Relaxed point defects in Pd3Sn (Pm-3m)

Each is one defect in a periodic cell, named by the atoms that it adds and removes. Nearby atoms may have rearranged, and its site needn't be the most stable one. Unless it was free, the lattice is the bulk crystal's, which may come from another functional.

One Pd vacancy (Pd35Sn12), relaxed in r2SCAN:
47
Lattice="4.0016 8.0031 4.0016 4.0016 4.0016 -8.0031 -8.0031 4.0016 4.0016" pbc="T T T"
Sn 4.003 4.025 -7.98
Pd 2.047 4.014 -6.005
Pd 0.029 6.002 -6.002
Pd -1.997 6.006 -4.002
Pd 2.044 5.999 -4.016
Sn 0 8.003 -4.002
Sn 4 7.98 -4.025
Pd 1.997 10.001 -4.001
Pd 6.002 10.004 -4.002
Pd 0.003 2.001 -2.005
Pd -1.997 3.997 -1.995
Pd 2.001 4.002 -2.001
Pd -0.001 5.997 -1.999
Pd 3.998 6.003 -1.996
Pd -2.043 8.015 -2.001
Pd 1.993 8.001 -2.007
Pd -0.029 10.004 -2.001
Pd 4.003 9.999 -2.006
Pd 2.001 12.005 -2.001
Pd -1.949 2.002 0.019
Sn -3.999 3.998 0.002
Sn 0.001 3.977 0.026
Pd -5.997 6.006 -0.005
Pd -2.001 6.002 0
Pd 1.996 5.999 0.005
Sn -4.002 8.028 -0.026
Sn -0.003 8.007 -0.002
Sn 4.002 8.003 0
Pd -2.052 10.003 -0.019
Pd 1.998 10.001 -0.005
Sn -0.004 12.001 -0.005
Sn 4.004 12.005 -0.005
Pd -5.995 4.004 2.007
Pd -1.958 3.99 2.001
Pd 1.955 3.989 2.003
Pd -4 6.008 1.999
Pd -0.002 6.008 2.002
Pd -2.004 8.007 1.995
Pd 2.002 8.007 2.009
Pd 0 10.004 2.001
Pd -2.002 12.001 1.993
Pd 0.002 14 1.999
Pd -6.046 6.005 4.016
Sn -4.004 8.002 4.007
Sn 0.004 8.007 4.006
Pd -1.998 10.006 4.006
Pd -4.003 10.009 6.008

One Sn vacancy (Pd36Sn11), relaxed in r2SCAN:
47
Lattice="4.0016 8.0031 4.0016 4.0016 4.0016 -8.0031 -8.0031 4.0016 4.0016" pbc="T T T"
Pd 2.002 4.002 -6.003
Pd 4 6.002 -6.002
Pd 2.001 2.001 -4.002
Sn 0.003 4.002 -4.004
Pd -2.001 6.006 -4
Pd 1.99 6.01 -4
Sn -0.052 8.009 -3.998
Sn 4.002 8.003 -4.002
Pd 6.002 10.004 -4
Pd -2.001 4.002 -2.001
Pd 2.006 3.997 -2.012
Pd -4 6.006 -2.001
Pd -0.004 5.99 -1.995
Pd 4.002 6.002 -2.001
Pd -1.997 8.005 -1.997
Pd 1.99 8.003 -1.99
Pd 0 10.02 -1.996
Pd 4 9.996 -1.99
Pd 2.012 12.009 -2.006
Sn -3.998 8.009 -0.052
Sn -0.002 3.941 -0.002
Sn -4.004 4.002 0.003
Pd -1.995 5.99 -0.004
Pd 1.996 5.986 0
Sn 0 8.003 0
Pd -1.996 10.02 0
Pd 1.995 10.016 0.004
Sn 0.002 12.066 0.002
Sn 3.998 7.997 0.052
Pd -4.002 2.001 2.001
Pd -6.003 4.002 2.002
Pd -2.012 3.997 2.006
Pd 2.001 4.002 2.001
Pd -4 6.01 1.99
Pd 0 5.986 1.996
Pd -1.99 8.003 1.99
Pd 1.997 8.001 1.997
Pd 0.004 10.016 1.995
Pd 4 10 2.001
Pd -2.006 12.009 2.012
Pd -6.002 6.002 4
Pd -2.001 6.002 4.002
Sn -4.002 8.003 4.002
Sn 0.052 7.997 3.998
Pd -1.99 9.996 4
Pd 2.001 10 4
Pd -4 10.004 6.002
